Relaxed surfaces of Ca2Al2O5 (Ima2)

Miller indices refer to the conventional cell with roughly a = 14.5 Å, b = 5.5 Å, c = 5.3 Å. A slab's termination, or an adsorbate's site, needn't be the most stable one. Unless it was free, the lattice is the bulk crystal's, which may come from another functional.

A (010) slab (16 Al, 16 Ca and 40 O atoms), relaxed in r2SCAN+rVV10:
72
Lattice="5.2103 0 0 0 14.3374 0 0 0 25.8201" pbc="T T F"
O 1.161 0.07 7.773
O 1.161 7.099 7.773
O 4.587 3.584 8.071
Ca 5.147 8.701 8.549
Ca 5.147 12.805 8.549
Al 2.996 3.584 8.632
O 2.651 9.168 8.581
O 2.651 12.338 8.581
Ca 0.13 1.674 8.885
Ca 0.13 5.494 8.885
Al 2.383 7.378 8.989
Al 2.383 14.128 8.989
O 2.405 2.088 9.183
O 2.405 5.08 9.183
Al 2.896 10.753 9.244
O 4.692 10.753 9.474
O 3.948 7.241 9.932
O 3.948 14.265 9.932
O 1.332 7.402 10.433
O 1.332 14.104 10.433
O 2.003 10.753 10.798
Al 0.231 10.753 11.078
O 5.12 2.012 11.246
O 5.12 5.157 11.246
Ca 2.58 1.556 11.402
Ca 2.58 5.613 11.402
Al 5.145 0.039 11.541
Al 5.145 7.13 11.541
Ca 2.608 8.767 11.77
O 5.017 9.226 11.823
O 5.017 12.28 11.823
Ca 2.608 12.739 11.77
Al 0.219 3.584 11.951
O 1.969 3.584 12.312
O 3.785 0.143 12.791
O 3.785 7.026 12.791
O 1.179 0.143 13.029
O 1.179 7.026 13.029
O 4.575 3.584 13.508
Al 2.824 3.584 13.869
O 2.412 9.226 13.997
O 2.412 12.28 13.997
Ca 0.002 8.767 14.05
Ca 0.002 12.739 14.05
Al 2.54 0.039 14.279
Al 2.54 7.13 14.279
Ca 5.185 1.556 14.418
Ca 5.185 5.613 14.418
O 2.515 2.012 14.574
O 2.515 5.157 14.574
Al 2.836 10.753 14.742
O 4.608 10.753 15.022
O 3.938 7.402 15.387
O 3.938 14.104 15.387
O 1.343 7.241 15.888
O 1.343 14.265 15.888
O 2.087 10.753 16.346
O 5.01 2.088 16.637
O 5.01 5.08 16.637
Al 0.291 10.753 16.576
Al 4.988 7.378 16.831
Al 4.988 14.128 16.831
Ca 2.735 1.674 16.935
Ca 2.735 5.494 16.935
Al 0.391 3.584 17.188
O 0.046 9.168 17.239
O 0.046 12.338 17.239
Ca 2.542 8.701 17.271
Ca 2.542 12.805 17.271
O 1.982 3.584 17.749
O 3.766 0.07 18.047
O 3.766 7.099 18.047

A (010) slab (24 Al, 24 Ca and 60 O atoms), relaxed in r2SCAN+rVV10 with the first 40 atoms held:
108
Lattice="5.2103 0 0 0 14.3374 0 0 0 31.155" pbc="T T F"
O 1.27 7.32 12.897
O 3.876 7.32 12.871
O 1.27 14.186 12.897
O 3.876 14.186 12.871
O 1.977 10.753 13.501
Al 0.219 10.753 13.831
O 5.094 2.022 13.927
O 5.094 5.147 13.927
Ca 2.601 1.538 14.1
Ca 2.601 5.63 14.1
Al 5.172 0 14.231
Al 5.172 7.169 14.231
Ca 2.601 8.707 14.361
Ca 2.601 12.799 14.361
O 5.094 9.191 14.534
O 5.094 12.315 14.534
Al 0.219 3.584 14.63
O 1.977 3.584 14.961
O 1.27 0.151 15.564
O 3.876 0.151 15.591
O 1.27 7.018 15.564
O 3.876 7.018 15.591
O 4.582 3.584 16.194
Al 2.824 3.584 16.525
O 2.489 9.191 16.621
O 2.489 12.315 16.621
Ca 5.206 8.707 16.794
Ca 5.206 12.799 16.794
Al 2.567 0 16.924
Al 2.567 7.169 16.924
Ca 5.206 1.538 17.055
Ca 5.206 5.63 17.055
O 2.489 2.022 17.228
O 2.489 5.147 17.228
Al 2.824 10.753 17.324
O 4.582 10.753 17.654
O 1.27 7.32 18.284
O 3.876 7.32 18.258
O 1.27 14.186 18.284
O 3.876 14.186 18.258
O 1.449 7.223 7.772
O 1.449 14.283 7.772
O 1.975 10.753 8.143
O 4.976 2.003 8.511
O 4.976 5.166 8.511
Ca 2.629 1.564 8.62
Ca 2.629 5.604 8.62
Al 0.338 10.753 8.554
Al 0.165 0.206 8.936
Al 0.165 6.963 8.936
Ca 2.623 8.797 8.868
Ca 2.623 12.709 8.868
O 4.955 9.21 9.038
O 4.955 12.296 9.038
Al 0.149 3.584 9.165
O 1.925 3.584 9.513
O 3.854 0.149 10.054
O 3.854 7.02 10.054
O 1.238 0.24 10.338
O 1.238 6.929 10.338
O 4.566 3.584 10.76
Al 2.81 3.584 11.092
O 2.475 9.182 11.213
O 2.475 12.324 11.213
Ca 5.185 8.701 11.364
Ca 5.185 12.805 11.364
Al 2.563 7.171 11.537
Al 2.563 14.335 11.537
Ca 5.179 1.581 11.705
Ca 5.179 5.588 11.705
O 2.532 2.039 11.846
O 2.532 5.13 11.846
Al 2.811 10.753 11.918
O 4.578 10.753 12.256
O 1.972 10.753 18.899
Al 0.206 10.753 19.237
O 5.138 2.039 19.309
O 5.138 5.13 19.309
Ca 2.574 1.581 19.45
Ca 2.574 5.588 19.45
Al 5.168 7.171 19.618
Al 5.168 14.335 19.618
Ca 2.579 8.701 19.791
Ca 2.579 12.805 19.791
O 5.08 9.182 19.942
O 5.08 12.324 19.942
Al 0.205 3.584 20.063
O 1.961 3.584 20.395
O 3.843 0.24 20.817
O 3.843 6.929 20.817
O 1.249 0.149 21.101
O 1.249 7.02 21.101
O 4.53 3.584 21.642
Al 2.754 3.584 21.99
O 2.35 9.21 22.117
O 2.35 12.296 22.117
Al 2.77 0.206 22.219
Al 2.77 6.963 22.219
Ca 0.018 8.797 22.287
Ca 0.018 12.709 22.287
Ca 0.024 1.564 22.535
Ca 0.024 5.604 22.535
O 2.371 2.003 22.644
O 2.371 5.166 22.644
Al 2.944 10.753 22.601
O 4.581 10.753 23.012
O 4.054 7.223 23.383
O 4.054 14.283 23.383
